Relaxed structures from a DFT study of Mo(C6H6)2 adsorbed on bare RuO2(110)

They can include metastable forms and reference structures, such as a clean host or a free molecule. Learned potentials proposed many of the starting structures, and made any amorphous part.

A slab (12 C, 12 H, 1 Mo, 72 O and 36 Ru atoms, net moment 10.7 μB), relaxed in r2SCAN+rVV10 with the first 36 atoms held:
133
Lattice="11.253 0 0 -4.1649 10.4539 0 0 0 30" pbc="T T F"
O 0 0 5
O 8.683 1.742 5
O 6.114 3.484 5
O 3.544 5.227 5
O 0.975 6.969 5
O -1.594 8.711 5
O 2.367 0.725 6.229
Ru 4.341 0.871 6.229
Ru 9.967 0.871 6.229
O 6.316 1.017 6.229
O -0.202 2.467 6.229
Ru 1.772 2.613 6.229
Ru 7.398 2.613 6.229
O 3.747 2.759 6.229
O 8.481 4.21 6.229
Ru -0.797 4.356 6.229
Ru 4.829 4.356 6.229
O 1.177 4.501 6.229
O 5.911 5.952 6.229
Ru 2.26 6.098 6.229
Ru 7.886 6.098 6.229
O -1.392 6.244 6.229
O 3.342 7.694 6.229
Ru -0.31 7.84 6.229
Ru 5.316 7.84 6.229
O 7.29 7.986 6.229
O 0.773 9.436 6.229
Ru -2.879 9.582 6.229
Ru 2.747 9.582 6.229
O 4.721 9.728 6.229
O 0 0 7.457
O 8.683 1.742 7.457
O 6.114 3.484 7.457
O 3.544 5.227 7.457
O 0.975 6.969 7.457
O -1.594 8.711 7.457
O 4.341 0.871 8.1
O 1.77 2.615 8.101
O -0.801 4.358 8.106
O 7.889 6.096 8.106
O 5.319 7.838 8.101
O 2.747 9.582 8.1
Ru 5.627 0 9.325
Ru 3.056 1.743 9.322
Ru 0.485 3.486 9.327
Ru -2.082 5.227 9.341
Ru 6.604 6.967 9.328
Ru 4.033 8.71 9.322
Ru 0 0 9.412
O 1.974 0.147 9.375
O 6.71 1.597 9.386
Ru 8.686 1.74 9.416
O -0.594 1.888 9.377
O 4.138 3.339 9.375
Ru 6.111 3.486 9.416
O 8.087 3.629 9.391
O 1.571 5.08 9.377
Ru 3.544 5.227 9.413
O 5.518 5.374 9.377
O -0.999 6.825 9.391
Ru 0.977 6.968 9.416
O 2.951 7.115 9.375
O 7.683 8.566 9.377
Ru -1.597 8.713 9.416
O 0.379 8.856 9.386
O 5.115 10.306 9.375
O 4.34 0.872 10.56
O 1.77 2.615 10.563
O -0.792 4.352 10.576
O 7.881 6.102 10.576
O 5.319 7.839 10.563
O 2.749 9.581 10.56
O 0 0 11.343
O 8.7 1.726 11.344
O 6.093 3.493 11.344
O 3.544 5.227 11.343
O 0.995 6.96 11.344
O -1.611 8.727 11.344
Ru 4.34 0.873 12.412
Ru 1.769 2.616 12.413
Ru -0.8 4.358 12.439
Ru 7.889 6.096 12.439
Ru 5.32 7.838 12.413
Ru 2.749 9.581 12.412
O 2.376 0.752 12.617
O 6.304 0.999 12.593
O -0.188 2.483 12.637
Ru 7.396 2.608 12.61
O 3.725 2.742 12.617
O 8.487 4.217 12.557
O 1.168 4.483 12.637
O 5.921 5.971 12.637
O -1.398 6.236 12.558
O 3.364 7.712 12.617
Ru -0.307 7.845 12.61
O 7.276 7.971 12.637
O 0.785 9.455 12.592
O 4.713 9.702 12.617
Ru 9.976 0.861 12.671
Ru 4.817 4.358 12.671
Ru 2.272 6.095 12.671
Ru -2.887 9.593 12.671
O 0.001 0 13.819
O 8.686 1.711 13.768
O 6.084 3.474 13.767
O 3.545 5.227 13.819
O 1.005 6.98 13.768
O -1.596 8.744 13.767
H -0.999 2.977 15.479
H 7.775 3.161 15.517
C -1.46 3.957 15.48
C 8.378 4.056 15.519
C -0.666 5.136 15.483
H 0.415 5.076 15.483
C 7.756 5.33 15.474
H 6.675 5.389 15.469
C -1.288 6.41 15.524
C 8.551 6.508 15.477
H -0.685 7.305 15.526
H 8.09 7.488 15.473
Mo 9.166 5.232 17.29
H -0.899 3.036 19.011
H 7.856 3.098 19.01
C -1.416 3.985 19.049
H 0.406 5.173 19.013
H 6.658 5.292 18.992
C 7.739 5.267 19.039
C 8.48 6.481 19.043
H -0.792 7.367 19.019
H 7.963 7.43 19
C 8.419 4.021 19.055
C -0.674 5.199 19.05
C -1.355 6.444 19.06

A slab (12 C, 12 H, 1 Mo, 72 O and 36 Ru atoms, net moment 9.4 μB), relaxed in r2SCAN+rVV10 with the first 36 atoms held:
133
Lattice="11.253 0 0 -4.1649 10.4539 0 0 0 30" pbc="T T F"
O 0 0 5
O 8.683 1.742 5
O 6.114 3.484 5
O 3.544 5.227 5
O 0.975 6.969 5
O -1.594 8.711 5
O 2.367 0.725 6.229
Ru 4.341 0.871 6.229
Ru 9.967 0.871 6.229
O 6.316 1.017 6.229
O -0.202 2.467 6.229
Ru 1.772 2.613 6.229
Ru 7.398 2.613 6.229
O 3.747 2.759 6.229
O 8.481 4.21 6.229
Ru -0.797 4.356 6.229
Ru 4.829 4.356 6.229
O 1.177 4.501 6.229
O 5.911 5.952 6.229
Ru 2.26 6.098 6.229
Ru 7.886 6.098 6.229
O -1.392 6.244 6.229
O 3.342 7.694 6.229
Ru -0.31 7.84 6.229
Ru 5.316 7.84 6.229
O 7.29 7.986 6.229
O 0.773 9.436 6.229
Ru -2.879 9.582 6.229
Ru 2.747 9.582 6.229
O 4.721 9.728 6.229
O 0 0 7.457
O 8.683 1.742 7.457
O 6.114 3.484 7.457
O 3.544 5.227 7.457
O 0.975 6.969 7.457
O -1.594 8.711 7.457
O 4.339 0.869 8.102
O 1.766 2.603 8.1
O -0.806 4.348 8.103
O 7.886 6.098 8.107
O 5.324 7.844 8.104
O 2.75 9.587 8.1
Ru 5.629 0.003 9.326
Ru 3.051 1.735 9.328
Ru 0.485 3.48 9.323
Ru 9.163 5.224 9.337
Ru 6.607 6.97 9.337
Ru 4.035 8.713 9.323
Ru 11.247 0.001 9.437
O 1.971 0.139 9.401
O 6.709 1.599 9.395
Ru 8.689 1.738 9.434
O -0.595 1.885 9.392
O 4.128 3.338 9.366
Ru 6.104 3.487 9.399
O 8.081 3.628 9.399
O 1.567 5.076 9.359
Ru 3.538 5.228 9.401
O 5.513 5.377 9.373
O -0.995 6.816 9.374
Ru 0.979 6.964 9.401
O 2.952 7.117 9.364
O 7.688 8.566 9.398
Ru -1.59 8.706 9.403
O 0.386 8.853 9.374
O 5.113 10.309 9.388
O 4.34 0.869 10.566
O 1.765 2.607 10.568
O -0.799 4.345 10.559
O 7.889 6.103 10.584
O 5.319 7.85 10.561
O 2.751 9.585 10.556
O 6.041 3.506 11.323
O 3.509 5.232 11.331
O 1.001 6.943 11.331
O -1.546 8.676 11.334
O 8.702 1.733 11.387
O 7.069 10.447 11.397
Ru 4.338 0.866 12.42
Ru 1.766 2.6 12.42
Ru -0.794 4.335 12.412
Ru 5.316 7.836 12.418
Ru 2.752 9.585 12.408
O 8.475 4.218 12.534
Ru 7.884 6.095 12.46
O 2.375 0.714 12.591
O 6.306 1.021 12.593
O 3.713 2.732 12.64
Ru 7.325 2.67 12.556
O 1.16 4.467 12.633
O 5.905 5.978 12.561
O -1.385 6.196 12.614
O 3.359 7.716 12.619
O 7.294 7.971 12.576
Ru -2.811 9.52 12.569
O 0.807 9.453 12.621
O 4.71 9.714 12.605
Ru 9.96 0.86 12.675
O -0.19 2.46 12.676
Ru 4.784 4.38 12.658
Ru 2.259 6.093 12.669
Ru -0.262 7.807 12.66
O 6.044 3.543 13.77
O 3.532 5.242 13.828
O 0.998 6.954 13.83
O -1.491 8.689 13.754
O 8.627 1.927 13.861
O -4.089 10.304 13.915
H 7.834 4.88 14.772
H 3.159 10.344 14.925
C 7.642 5.867 15.184
H -1.546 6.489 15.213
C 8.422 1.799 15.255
H 5.518 5.519 15.284
Mo 6.089 10.447 15.384
C 8.102 0.342 15.534
H 7.63 2.508 15.545
H -0.874 2.846 15.502
C 6.323 6.206 15.511
C -2.566 6.745 15.468
C 9.787 2.021 15.884
C 6.057 7.411 16.135
C -2.83 7.965 16.086
H -2.017 8.646 16.299
H 5.045 7.644 16.435
C 7.115 8.294 16.43
C 4.225 10.22 16.8
C 10.153 1.423 17.128
H 6.957 9.153 17.095
H 3.738 9.301 17.1
C 9.41 0.31 17.595
H -0.246 1.784 17.686
H 5.55 10.258 18.503

A slab (12 C, 12 H, 1 Mo, 72 O and 36 Ru atoms, net moment 10.9 μB), relaxed in r2SCAN+rVV10 with the first 36 atoms held:
133
Lattice="11.253 0 0 -4.1649 10.4539 0 0 0 30" pbc="T T F"
O 0 0 5
O 8.683 1.742 5
O 6.114 3.484 5
O 3.544 5.227 5
O 0.975 6.969 5
O -1.594 8.711 5
O 2.367 0.725 6.229
Ru 4.341 0.871 6.229
Ru 9.967 0.871 6.229
O 6.316 1.017 6.229
O -0.202 2.467 6.229
Ru 1.772 2.613 6.229
Ru 7.398 2.613 6.229
O 3.747 2.759 6.229
O 8.481 4.21 6.229
Ru -0.797 4.356 6.229
Ru 4.829 4.356 6.229
O 1.177 4.501 6.229
O 5.911 5.952 6.229
Ru 2.26 6.098 6.229
Ru 7.886 6.098 6.229
O -1.392 6.244 6.229
O 3.342 7.694 6.229
Ru -0.31 7.84 6.229
Ru 5.316 7.84 6.229
O 7.29 7.986 6.229
O 0.773 9.436 6.229
Ru -2.879 9.582 6.229
Ru 2.747 9.582 6.229
O 4.721 9.728 6.229
O 0 0 7.457
O 8.683 1.742 7.457
O 6.114 3.484 7.457
O 3.544 5.227 7.457
O 0.975 6.969 7.457
O -1.594 8.711 7.457
O 4.345 0.875 8.102
O 1.774 2.616 8.102
O -0.795 4.359 8.102
O 7.886 6.103 8.099
O 5.318 7.843 8.101
O 2.751 9.585 8.099
Ru 5.63 0.001 9.319
Ru 3.054 1.747 9.329
Ru 0.494 3.483 9.329
Ru -2.083 5.23 9.319
Ru 6.603 6.972 9.326
Ru 4.034 8.714 9.327
Ru 0.002 0.003 9.418
O 1.976 0.146 9.377
O 6.712 1.599 9.381
Ru 8.685 1.746 9.417
O -0.594 1.89 9.378
O 4.141 3.342 9.386
Ru 6.117 3.487 9.416
O 8.089 3.633 9.372
O 1.572 5.084 9.387
Ru 3.547 5.231 9.416
O 5.521 5.375 9.379
O -0.999 6.826 9.38
Ru 0.975 6.973 9.415
O 2.95 7.119 9.379
O 7.686 8.568 9.385
Ru -1.592 8.714 9.416
O 0.381 8.86 9.372
O 5.116 10.312 9.386
O 4.345 0.869 10.549
O -0.801 4.353 10.55
O 1.766 2.601 10.57
O 7.886 6.1 10.567
O 5.318 7.843 10.566
O 2.749 9.584 10.567
O 0.007 0.01 11.348
O 6.137 3.495 11.349
O 3.555 5.247 11.345
O 0.976 6.996 11.347
O -1.583 8.716 11.349
O 8.684 1.759 11.35
Ru 4.356 0.871 12.399
Ru 1.786 2.627 12.446
Ru -0.803 4.373 12.399
Ru 7.886 6.111 12.419
Ru 5.325 7.853 12.417
Ru 2.756 9.59 12.418
O 3.763 2.744 12.533
O 1.151 4.517 12.55
O 2.404 0.743 12.585
O 6.313 1.005 12.627
O -0.192 2.507 12.609
O 8.495 4.241 12.637
Ru 4.839 4.357 12.64
O 5.926 5.981 12.636
Ru 2.257 6.114 12.638
O -1.404 6.237 12.621
O 3.363 7.721 12.632
O 7.285 7.982 12.62
O 0.793 9.461 12.633
O 4.717 9.722 12.614
Ru 9.975 0.887 12.652
Ru 7.406 2.621 12.678
Ru -0.309 7.852 12.675
Ru -2.864 9.597 12.658
O 0.013 0.019 13.776
O 8.694 1.757 13.801
O 6.105 3.474 13.8
O 3.524 5.202 13.771
O 0.97 6.97 13.799
O -1.587 8.72 13.799
H 2 3.491 14.283
C 2.015 2.624 14.968
H 4.194 2.647 15.054
H -0.149 2.446 15.158
C 3.286 2.259 15.504
C 0.811 2.171 15.575
H 1.65 6.007 15.684
H 3.993 5.535 16.383
C 0.881 1.379 16.741
C 3.338 1.457 16.666
C 1.848 5.554 16.651
H 4.297 1.2 17.098
Mo 2.07 3.326 17.084
H -0.249 5.307 17.135
C 3.181 5.294 17.058
H -0.032 1.05 17.217
C 2.14 1.038 17.297
C 0.767 5.15 17.474
H 2.186 0.452 18.205
C 3.432 4.667 18.309
H 4.449 4.451 18.61
C 1.016 4.511 18.72
C 2.351 4.288 19.144
H 0.189 4.186 19.337
H 2.542 3.786 20.084

A slab (12 C, 12 H, 1 Mo, 72 O and 36 Ru atoms, net moment 8.8 μB), relaxed in r2SCAN+rVV10 with the first 36 atoms held:
133
Lattice="11.253 0 0 -4.1649 10.4539 0 0 0 30" pbc="T T F"
O 0 0 5
O 8.683 1.742 5
O 6.114 3.484 5
O 3.544 5.227 5
O 0.975 6.969 5
O -1.594 8.711 5
O 2.367 0.725 6.229
Ru 4.341 0.871 6.229
Ru 9.967 0.871 6.229
O 6.316 1.017 6.229
O -0.202 2.467 6.229
Ru 1.772 2.613 6.229
Ru 7.398 2.613 6.229
O 3.747 2.759 6.229
O 8.481 4.21 6.229
Ru -0.797 4.356 6.229
Ru 4.829 4.356 6.229
O 1.177 4.501 6.229
O 5.911 5.952 6.229
Ru 2.26 6.098 6.229
Ru 7.886 6.098 6.229
O -1.392 6.244 6.229
O 3.342 7.694 6.229
Ru -0.31 7.84 6.229
Ru 5.316 7.84 6.229
O 7.29 7.986 6.229
O 0.773 9.436 6.229
Ru -2.879 9.582 6.229
Ru 2.747 9.582 6.229
O 4.721 9.728 6.229
O 0 0 7.457
O 8.683 1.742 7.457
O 6.114 3.484 7.457
O 3.544 5.227 7.457
O 0.975 6.969 7.457
O -1.594 8.711 7.457
O 4.336 0.858 8.107
O 1.766 2.606 8.101
O -0.807 4.348 8.106
O 7.88 6.09 8.108
O 5.315 7.83 8.105
O 2.737 9.572 8.106
Ru 3.054 1.733 9.332
Ru 0.485 3.479 9.324
Ru 9.159 5.224 9.343
Ru 6.604 6.961 9.34
Ru 4.023 8.706 9.327
Ru 1.454 10.441 9.344
O 1.969 0.139 9.391
O 6.705 1.587 9.375
Ru 8.68 1.733 9.413
O -0.597 1.882 9.39
O 4.134 3.331 9.373
Ru 6.108 3.476 9.412
O 8.083 3.624 9.392
O 1.571 5.069 9.355
Ru 3.54 5.22 9.413
O 5.516 5.367 9.395
O -1.006 6.815 9.373
Ru 0.971 6.955 9.396
O 2.945 7.108 9.387
O 7.673 8.562 9.363
Ru -1.607 8.703 9.4
O 0.371 8.845 9.391
O 5.109 10.301 9.37
Ru 7.083 10.448 9.417
O 4.34 0.886 10.57
O 1.778 2.621 10.573
O -0.792 4.361 10.567
O 7.896 6.114 10.605
O 5.322 7.853 10.562
O 2.762 9.588 10.572
O 8.688 1.714 11.34
O 6.092 3.47 11.336
O 0.966 6.888 11.313
O -1.664 8.673 11.319
O 3.521 5.203 11.359
O 7.067 10.436 11.367
O 0.749 9.406 12.337
Ru 1.765 2.625 12.429
Ru -0.796 4.332 12.419
Ru 5.325 7.841 12.415
Ru 4.341 0.879 12.465
O 6.305 1.003 12.541
O 8.493 4.196 12.536
Ru 7.869 6.073 12.489
Ru -0.368 7.752 12.495
Ru 2.753 9.588 12.47
O 2.364 0.758 12.584
O -0.191 2.48 12.633
Ru 7.398 2.6 12.617
O 5.901 5.971 12.574
Ru 2.283 6.112 12.633
O -1.419 6.178 12.647
O 3.374 7.706 12.579
Ru -2.884 9.606 12.633
Ru 9.963 0.866 12.692
O 3.733 2.731 12.674
Ru 4.82 4.349 12.662
O 1.161 4.506 12.68
O 7.29 7.976 12.662
O 4.701 9.708 12.683
O -0.001 0.038 13.801
O 8.671 1.749 13.801
O 6.122 3.471 13.775
O 3.579 5.25 13.78
O 1.035 7.165 13.812
O -1.429 8.84 13.816
H 7.057 5.286 14.43
Mo 0.564 9.115 14.36
H 7.409 0.224 14.842
H 5.366 1.681 14.867
H 8.969 3.9 15.083
C 7.81 5.712 15.101
C 2.313 10.283 15.244
C 5.308 0.671 15.266
H 6.798 7.597 15.359
C 8.843 4.879 15.537
C 7.594 6.948 15.705
H 3.081 8.325 15.754
C 4.141 0.202 15.928
H 3.231 0.783 15.862
C 2.25 9.008 15.871
C -1.594 5.286 16.581
C 1.078 8.569 16.556
C -0.048 9.395 16.59
C -2.857 7.339 16.768
H -0.794 4.644 16.929
H 1.039 7.57 16.968
H -0.966 9.044 17.03
C -1.83 6.51 17.204
H -3.045 8.288 17.257
H -1.212 6.812 18.044

The free adsorbate (12 C, 12 H and 1 Mo atoms), relaxed in r2SCAN+rVV10:
25
pbc="F F F"
Mo -0.142 0.341 0.83
C -0.863 1.205 -1.012
C 0.091 2.097 -0.433
C -0.074 2.556 0.906
C -1.175 2.095 1.683
C -2.149 1.23 1.103
C -1.987 0.78 -0.239
H -0.695 0.796 -2.001
H 0.983 2.362 -0.985
H 0.694 3.161 1.37
H -1.253 2.372 2.725
H -2.952 0.839 1.714
H -2.666 0.042 -0.643
C -0.016 -2.341 -1.045
C 1.047 -1.864 -1.808
C 2.03 -1.097 -1.182
C 1.996 -0.831 0.183
C 0.964 -1.409 1.017
C -0.11 -2.094 0.324
H -0.788 -2.937 -1.519
H 1.109 -2.084 -2.865
H 2.859 -0.71 -1.765
H 2.844 -0.345 0.65
H 1.13 -1.564 2.089
H -0.876 -2.598 0.901

A slab (12 C, 12 H, 1 Mo, 72 O and 36 Ru atoms, net moment 4 μB), relaxed in rev-vdW-DF2 with the first 36 atoms held:
133
Lattice="11.316 0 0 -4.1882 10.5124 0 0 0 30.168" pbc="T T F"
O 0 0 5.028
O 8.732 1.752 5.028
O 6.148 3.503 5.028
O 3.564 5.256 5.028
O 0.981 7.008 5.028
O -1.603 8.76 5.028
O 2.38 0.729 6.264
Ru 4.365 0.876 6.264
Ru 10.023 0.876 6.264
O 6.351 1.023 6.264
O -0.203 2.481 6.264
Ru 1.782 2.628 6.264
Ru 7.439 2.628 6.264
O 3.768 2.775 6.264
O 8.528 4.234 6.264
Ru -0.802 4.38 6.264
Ru 4.856 4.38 6.264
O 1.184 4.526 6.264
O 5.944 5.985 6.264
Ru 2.273 6.132 6.264
Ru 7.93 6.132 6.264
O -1.4 6.279 6.264
O 3.361 7.737 6.264
Ru -0.312 7.884 6.264
Ru 5.346 7.884 6.264
O 7.331 8.031 6.264
O 0.777 9.489 6.264
Ru -2.895 9.636 6.264
Ru 2.762 9.636 6.264
O 4.747 9.783 6.264
O 0 0 7.499
O 8.732 1.752 7.499
O 6.148 3.503 7.499
O 3.564 5.256 7.499
O 0.981 7.008 7.499
O -1.603 8.76 7.499
O 4.365 0.884 8.157
O 1.779 2.619 8.158
O -0.81 4.375 8.159
O 7.926 6.131 8.164
O 5.363 7.892 8.163
O 2.77 9.645 8.154
Ru 5.662 0.008 9.369
O 1.983 0.134 9.447
O 6.756 1.618 9.445
Ru 3.071 1.75 9.379
O -0.598 1.89 9.44
O 4.157 3.373 9.432
Ru 0.49 3.502 9.371
Ru 6.141 3.511 9.442
O 8.126 3.644 9.443
O 1.582 5.113 9.409
Ru 9.213 5.257 9.385
O 5.536 5.404 9.433
O -0.999 6.862 9.417
Ru 0.987 7.008 9.425
Ru 6.646 7.009 9.392
O 2.969 7.155 9.406
Ru -1.593 8.754 9.45
Ru 4.064 8.765 9.371
O 0.385 8.904 9.409
O 5.152 10.376 9.444
Ru 0.001 0.001 9.474
Ru 8.741 1.752 9.473
Ru 3.555 5.265 9.459
O 7.741 8.622 9.452
O 4.367 0.876 10.599
O 1.776 2.627 10.608
O -0.806 4.367 10.594
O 7.935 6.138 10.631
O 5.352 7.894 10.608
O 2.766 9.639 10.582
O 1.006 7.001 11.339
O 8.758 1.755 11.441
O 6.093 3.542 11.372
O 3.528 5.283 11.398
O -1.543 8.729 11.389
O 7.131 10.502 11.448
Ru 4.372 0.88 12.48
Ru 1.779 2.633 12.487
Ru -0.798 4.363 12.468
Ru 7.94 6.138 12.548
Ru 5.345 7.887 12.505
Ru 2.777 9.654 12.457
O 2.401 0.745 12.62
O 6.347 1.04 12.583
Ru 7.366 2.697 12.61
O 3.741 2.756 12.619
O 8.531 4.248 12.573
O 1.154 4.514 12.639
O 5.947 6.022 12.605
O -1.375 6.234 12.621
O 3.368 7.781 12.644
O 7.335 8.014 12.617
O 0.825 9.511 12.632
Ru -2.804 9.573 12.624
O 4.74 9.77 12.595
Ru 10.023 0.862 12.721
O -0.182 2.48 12.711
Ru 4.812 4.416 12.662
Ru 2.193 6.194 12.717
Ru -0.202 7.822 12.7
O -1.495 8.754 13.74
O 6.101 3.54 13.796
O 3.521 5.295 13.757
O 8.675 1.924 13.914
O 0.98 7.011 14.019
O -4.101 10.352 13.951
H 7.992 4.821 14.829
H 3.068 10.34 14.756
C 7.755 5.835 15.158
H -1.499 6.529 15.204
C 8.417 1.666 15.293
H 5.641 5.397 15.309
Mo 6.012 10.28 15.349
C 8.048 0.193 15.425
C -2.54 6.766 15.429
C 6.421 6.133 15.499
H 7.628 2.376 15.623
H -0.91 2.61 15.695
C 9.763 1.773 15.981
C -2.849 7.987 16.028
C 6.111 7.341 16.108
H -2.052 8.698 16.245
H 5.092 7.52 16.447
C 7.14 8.281 16.378
C 4.055 10.009 16.653
H 3.507 9.087 16.85
H 6.977 9.103 17.096
C 10.056 1.054 17.188
C 5.055 10.449 17.538
H -0.418 1.342 17.817
H 5.297 9.858 18.422

A slab (12 C, 12 H, 1 Mo, 72 O and 36 Ru atoms, net moment 7.6 μB), relaxed in vdW-DF2 with the first 36 atoms held:
133
Lattice="11.6063 0 0 -4.2956 10.7821 0 0 0 30.942" pbc="T T F"
O 0 0 5.157
O 8.956 1.797 5.157
O 6.306 3.593 5.157
O 3.655 5.391 5.157
O 1.006 7.188 5.157
O -1.644 8.985 5.157
O 2.441 0.748 6.425
Ru 4.477 0.898 6.425
Ru 10.28 0.898 6.425
O 6.514 1.049 6.425
O -0.208 2.545 6.425
Ru 1.828 2.695 6.425
Ru 7.63 2.695 6.425
O 3.865 2.846 6.425
O 8.747 4.342 6.425
Ru -0.822 4.493 6.425
Ru 4.981 4.493 6.425
O 1.214 4.642 6.425
O 6.097 6.139 6.425
Ru 2.331 6.29 6.425
Ru 8.134 6.29 6.425
O -1.436 6.44 6.425
O 3.447 7.936 6.425
Ru -0.32 8.086 6.425
Ru 5.483 8.086 6.425
O 7.519 8.237 6.425
O 0.797 9.732 6.425
Ru -2.969 9.883 6.425
Ru 2.833 9.883 6.425
O 4.869 10.034 6.425
O 0 0 7.691
O 8.956 1.797 7.691
O 6.306 3.593 7.691
O 3.655 5.391 7.691
O 1.006 7.188 7.691
O -1.644 8.985 7.691
O 4.477 0.898 8.367
O 1.825 2.689 8.368
O -0.827 4.487 8.369
O 8.134 6.289 8.369
O 5.489 8.091 8.368
O 2.836 9.889 8.366
Ru 5.806 0.004 9.619
Ru 3.15 1.793 9.622
Ru 0.503 3.592 9.619
Ru 9.455 5.388 9.624
Ru 6.813 7.19 9.623
Ru 4.16 8.986 9.616
Ru 11.602 0.001 9.718
O 2.03 0.144 9.688
O 6.926 1.653 9.685
Ru 8.963 1.794 9.715
O -0.615 1.941 9.687
O 4.265 3.449 9.666
Ru 6.301 3.596 9.687
O 8.338 3.737 9.686
O 1.62 5.242 9.662
Ru 3.651 5.393 9.694
O 5.685 5.541 9.669
O -1.024 7.036 9.667
Ru 1.009 7.186 9.693
O 3.04 7.336 9.663
O 7.929 8.841 9.685
Ru -1.641 8.982 9.687
O 0.394 9.13 9.666
O 5.279 10.636 9.684
O 4.479 0.899 10.884
O 1.822 2.691 10.889
O -0.825 4.481 10.882
O 8.135 6.291 10.891
O 5.486 8.096 10.88
O 2.839 9.889 10.877
O 8.97 1.791 11.732
O 6.258 3.615 11.667
O 3.631 5.397 11.674
O 1.021 7.175 11.673
O -1.604 8.958 11.667
O 7.299 10.778 11.742
Ru 4.476 0.897 12.806
Ru 1.825 2.687 12.811
Ru -0.823 4.479 12.803
Ru 8.13 6.29 12.824
Ru 5.481 8.084 12.803
Ru 2.836 9.886 12.798
O 8.741 4.351 12.922
O 6.098 6.172 12.945
O 7.52 8.222 12.938
O 2.452 0.747 12.956
Ru 10.274 0.894 13.032
O 6.506 1.052 12.951
O -0.196 2.547 13.02
O 3.834 2.818 12.983
Ru 7.552 2.753 12.955
Ru 4.95 4.509 13.025
O 1.192 4.608 12.989
Ru 2.327 6.287 13.033
O -1.441 6.395 12.976
O 3.465 7.963 12.978
Ru -0.289 8.064 13.03
Ru -2.894 9.82 12.961
O 0.83 9.758 12.979
O 4.855 10.017 12.98
O -1.572 8.973 14.147
O 6.262 3.638 14.161
O 3.651 5.402 14.179
O 1.009 7.183 14.189
O 8.878 1.948 14.295
O -4.187 10.641 14.362
H 8.102 5.057 15.363
H 3.419 10.658 15.53
C 8.734 1.864 15.734
C 7.929 6.029 15.811
H -1.597 6.624 15.799
Mo 10.7 0.11 15.878
H -0.962 3.033 15.916
H 5.794 5.721 15.941
H 7.924 2.552 16.019
C 8.478 0.396 16.097
C -2.605 6.891 16.088
C 6.617 6.386 16.171
C 10.113 2.182 16.327
C -2.837 8.11 16.738
C 6.385 7.594 16.83
H -2.01 8.776 16.943
H 5.381 7.848 17.144
C 7.466 8.456 17.123
C 4.542 10.672 17.384
C 10.524 1.662 17.605
H 4.114 9.741 17.735
H 7.319 9.329 17.756
C 9.856 0.522 18.136
H -0.247 2.101 18.133
H 10.2 0.08 19.062

A slab (12 C, 12 H, 1 Mo, 72 O and 36 Ru atoms, net moment 3.1 μB), relaxed in rev-vdW-DF2 with the first 36 atoms held:
133
Lattice="11.316 0 0 -4.1882 10.5124 0 0 0 30.168" pbc="T T F"
O 0 0 5.028
O 8.732 1.752 5.028
O 6.148 3.503 5.028
O 3.564 5.256 5.028
O 0.981 7.008 5.028
O -1.603 8.76 5.028
O 2.38 0.729 6.264
Ru 4.365 0.876 6.264
Ru 10.023 0.876 6.264
O 6.351 1.023 6.264
O -0.203 2.481 6.264
Ru 1.782 2.628 6.264
Ru 7.439 2.628 6.264
O 3.768 2.775 6.264
O 8.528 4.234 6.264
Ru -0.802 4.38 6.264
Ru 4.856 4.38 6.264
O 1.184 4.526 6.264
O 5.944 5.985 6.264
Ru 2.273 6.132 6.264
Ru 7.93 6.132 6.264
O -1.4 6.279 6.264
O 3.361 7.737 6.264
Ru -0.312 7.884 6.264
Ru 5.346 7.884 6.264
O 7.331 8.031 6.264
O 0.777 9.489 6.264
Ru -2.895 9.636 6.264
Ru 2.762 9.636 6.264
O 4.747 9.783 6.264
O 0 0 7.499
O 8.732 1.752 7.499
O 6.148 3.503 7.499
O 3.564 5.256 7.499
O 0.981 7.008 7.499
O -1.603 8.76 7.499
O 4.355 0.859 8.163
O 1.778 2.621 8.158
O -0.811 4.372 8.162
O 7.922 6.125 8.165
O 5.344 7.867 8.162
O 2.748 9.62 8.16
O 1.972 0.133 9.442
O 6.746 1.6 9.424
Ru 3.07 1.743 9.381
Ru 8.73 1.74 9.441
O -0.603 1.883 9.437
O 4.166 3.353 9.429
Ru 0.488 3.497 9.374
O 8.124 3.637 9.439
O 1.584 5.102 9.404
Ru 9.211 5.255 9.391
O -1.009 6.86 9.418
Ru 0.977 6.993 9.436
Ru 6.639 6.998 9.39
O 2.956 7.138 9.436
O 7.717 8.617 9.409
Ru -1.619 8.754 9.436
Ru 4.046 8.751 9.375
O 0.365 8.886 9.436
O 5.141 10.36 9.415
Ru 1.46 10.497 9.387
Ru 6.147 3.492 9.462
Ru 3.56 5.245 9.459
O 5.542 5.385 9.452
Ru 7.12 10.504 9.466
O 4.367 0.881 10.608
O 1.786 2.631 10.612
O -0.794 4.389 10.602
O 7.939 6.148 10.643
O 5.346 7.892 10.603
O 2.765 9.635 10.606
O 8.741 1.72 11.361
O 6.12 3.494 11.397
O 3.539 5.227 11.411
O 0.983 6.927 11.361
O -1.692 8.733 11.365
O 7.101 10.481 11.423
O 0.743 9.45 12.354
Ru 4.369 0.882 12.538
Ru 1.767 2.638 12.497
Ru -0.805 4.35 12.478
Ru -0.386 7.782 12.529
Ru 5.354 7.881 12.484
Ru 2.763 9.641 12.533
O 2.386 0.77 12.627
O 6.347 1.004 12.565
O -0.206 2.492 12.629
O 8.542 4.208 12.556
O 5.935 5.999 12.606
Ru 7.907 6.094 12.559
O 3.394 7.758 12.619
Ru 9.968 0.9 12.724
Ru 7.478 2.583 12.662
O 3.746 2.736 12.696
Ru 4.854 4.362 12.687
O 1.165 4.525 12.708
Ru 2.293 6.15 12.686
O -1.442 6.204 12.663
O 7.323 8.005 12.702
Ru -2.906 9.662 12.683
O 4.715 9.759 12.696
O -0.001 0.043 13.772
O 6.165 3.476 13.777
O 3.587 5.286 13.797
O 8.725 1.755 13.948
O 1.02 7.235 13.852
O -1.417 8.88 13.861
Mo 0.602 9.232 14.365
H 7.095 5.186 14.502
H 7.478 0.304 14.916
H 5.429 1.761 14.916
H 9.09 3.882 15.128
C 7.861 5.665 15.136
C 5.365 0.741 15.312
C 2.345 10.411 15.3
H 6.77 7.517 15.399
C 8.943 4.878 15.562
C 7.613 6.907 15.731
H 3.114 8.436 15.81
C 4.174 0.263 15.934
H 3.261 0.856 15.868
C 2.269 9.119 15.905
C -1.544 5.338 16.58
C 1.088 8.684 16.585
C -0.045 9.512 16.6
C -2.881 7.355 16.763
H -0.705 4.729 16.921
H 1.041 7.678 16.997
H -0.978 9.155 17.026
C -1.81 6.57 17.188
H -3.092 8.314 17.241
H -1.178 6.911 18.011
